Relaxed surfaces of Lu3Ag2Zn2 (I4/mmm)

Miller indices refer to the conventional cell with roughly a = 3.5 Å, c = 22.8 Å. A slab's termination, or an adsorbate's site, needn't be the most stable one. Unless it was free, the lattice is the bulk crystal's, which may come from another functional.

A (001) slab (2 Ag, 3 Lu and 2 Zn atoms), relaxed in r2SCAN:
7
Lattice="3.5345 0 0 0 3.5345 0 0 0 25.2211" pbc="T T F"
Ag 0 0 7.567
Lu 1.767 1.767 9.216
Zn 0 0 10.998
Lu 1.767 1.767 12.611
Zn 0 0 14.223
Lu 1.767 1.767 16.006
Ag 0 0 17.654

A (110) slab (10 Ag, 15 Lu and 10 Zn atoms), relaxed in r2SCAN:
35
Lattice="4.9986 0 0 -2.4993 11.4425 0 0 0 25.2371" pbc="T T F"
Lu 0 3.4 7.582
Ag 2.499 5 7.62
Ag 0 6.443 7.62
Lu 2.499 8.043 7.582
Lu 0 0 7.714
Zn 2.499 1.696 7.718
Zn 0 9.746 7.718
Zn 0 1.736 10.101
Lu 2.499 3.375 10.099
Ag 0 4.965 10.119
Ag 2.499 6.477 10.119
Lu 0 8.067 10.099
Zn 2.499 9.707 10.101
Lu 2.499 0 10.171
Lu 0 0 12.619
Zn 2.499 1.765 12.619
Lu 0 3.362 12.619
Ag 2.499 4.995 12.619
Ag 0 6.448 12.619
Lu 2.499 8.081 12.619
Zn 0 9.677 12.619
Lu 2.499 0 15.066
Zn 0 1.736 15.137
Lu 2.499 3.375 15.138
Ag 0 4.965 15.118
Ag 2.499 6.477 15.118
Lu 0 8.067 15.138
Zn 2.499 9.707 15.137
Lu 0 0 17.523
Zn 2.499 1.696 17.519
Zn 0 9.746 17.519
Ag 2.499 5 17.617
Ag 0 6.443 17.617
Lu 0 3.4 17.655
Lu 2.499 8.043 17.655

A (107) slab (10 Ag, 15 Lu and 10 Zn atoms), relaxed in r2SCAN:
35
Lattice="3.5345 0 0 -1.7673 16.8513 0 0 0 24.971" pbc="T T F"
Ag 1.767 10.803 7.492
Ag 0 8.519 7.615
Lu 0 13.321 7.623
Lu 1.767 6.017 7.676
Lu 1.767 1.163 7.828
Zn 0 3.623 7.89
Zn 1.767 15.644 7.884
Ag 1.767 8.228 9.85
Lu 0 10.694 9.853
Ag 0 5.92 10.064
Zn 1.767 13.141 10.05
Lu 1.767 3.507 10.227
Zn 0 1.107 10.288
Lu 0 15.522 10.253
Lu 0 8.071 12.266
Zn 1.767 10.499 12.304
Ag 1.767 5.677 12.354
Lu 0 12.945 12.486
Ag 0 3.361 12.617
Lu 1.767 0.967 12.705
Zn 1.767 15.39 12.668
Lu 0 5.531 14.744
Zn 1.767 7.931 14.683
Lu 0 10.367 14.718
Ag 1.767 3.118 14.907
Zn 1.767 12.748 14.921
Ag 0 0.809 15.121
Lu 0 15.196 15.118
Zn 1.767 5.415 17.081
Lu 0 7.875 17.143
Zn 1.767 10.246 17.087
Lu 0 3.021 17.295
Lu 0 12.568 17.348
Ag 1.767 0.519 17.356
Ag 1.767 15.087 17.479

A (105) slab (8 Ag, 12 Lu and 8 Zn atoms), relaxed in r2SCAN:
28
Lattice="3.5345 0 0 -1.7673 14.4572 0 0 0 25.9243" pbc="T T F"
Ag 0 12.784 7.631
Lu 1.767 10.412 8.006
Zn 0 8.104 8.615
Lu 1.767 5.699 8.904
Lu 1.767 1.054 9.315
Zn 0 3.386 9.372
Ag 1.767 13.11 9.768
Ag 0 10.804 10.368
Lu 1.767 8.423 10.914
Zn 0 6.045 11.302
Zn 0 1.219 11.743
Lu 1.767 3.647 11.703
Lu 0 13.295 12.182
Ag 1.767 10.931 12.639
Ag 0 8.677 13.286
Lu 1.767 6.313 13.742
Lu 1.767 1.504 14.222
Zn 0 3.932 14.182
Zn 1.767 13.563 14.622
Lu 0 11.185 15.01
Ag 1.767 8.804 15.557
Ag 0 6.499 16.157
Zn 0 1.765 16.552
Lu 1.767 4.097 16.609
Lu 0 13.91 17.02
Zn 1.767 11.504 17.31
Lu 0 9.196 17.918
Ag 1.767 6.824 18.294

A (112) slab (10 Ag, 15 Lu and 10 Zn atoms), relaxed in r2SCAN:
35
Lattice="4.9986 0 0 0 11.7122 0 0 0 27.1368" pbc="T T F"
Ag 0 6.243 7.842
Lu 2.499 7.913 7.992
Zn 0 9.529 8.378
Lu 2.499 11.162 8.787
Zn 0 1.135 9.154
Lu 2.499 2.793 9.364
Ag 0 4.264 9.757
Ag 2.499 5.749 9.941
Lu 0 7.349 10.407
Zn 2.499 8.947 10.777
Lu 0 10.633 11.168
Zn 2.499 0.651 11.501
Lu 0 2.22 11.855
Ag 2.499 3.808 12.154
Ag 0 5.229 12.504
Lu 2.499 6.81 12.84
Zn 0 8.415 13.196
Lu 2.499 10.112 13.568
Zn 0 0.097 13.941
Lu 2.499 1.702 14.296
Ag 0 3.283 14.633
Ag 2.499 4.704 14.983
Lu 0 6.293 15.282
Zn 2.499 7.862 15.636
Lu 0 9.591 15.969
Zn 2.499 11.277 16.36
Lu 0 1.163 16.73
Ag 2.499 2.764 17.196
Ag 0 4.248 17.38
Lu 2.499 5.719 17.773
Zn 0 7.378 17.983
Lu 2.499 9.062 18.35
Zn 0 10.696 18.759
Lu 2.499 0.599 19.145
Ag 0 2.269 19.295
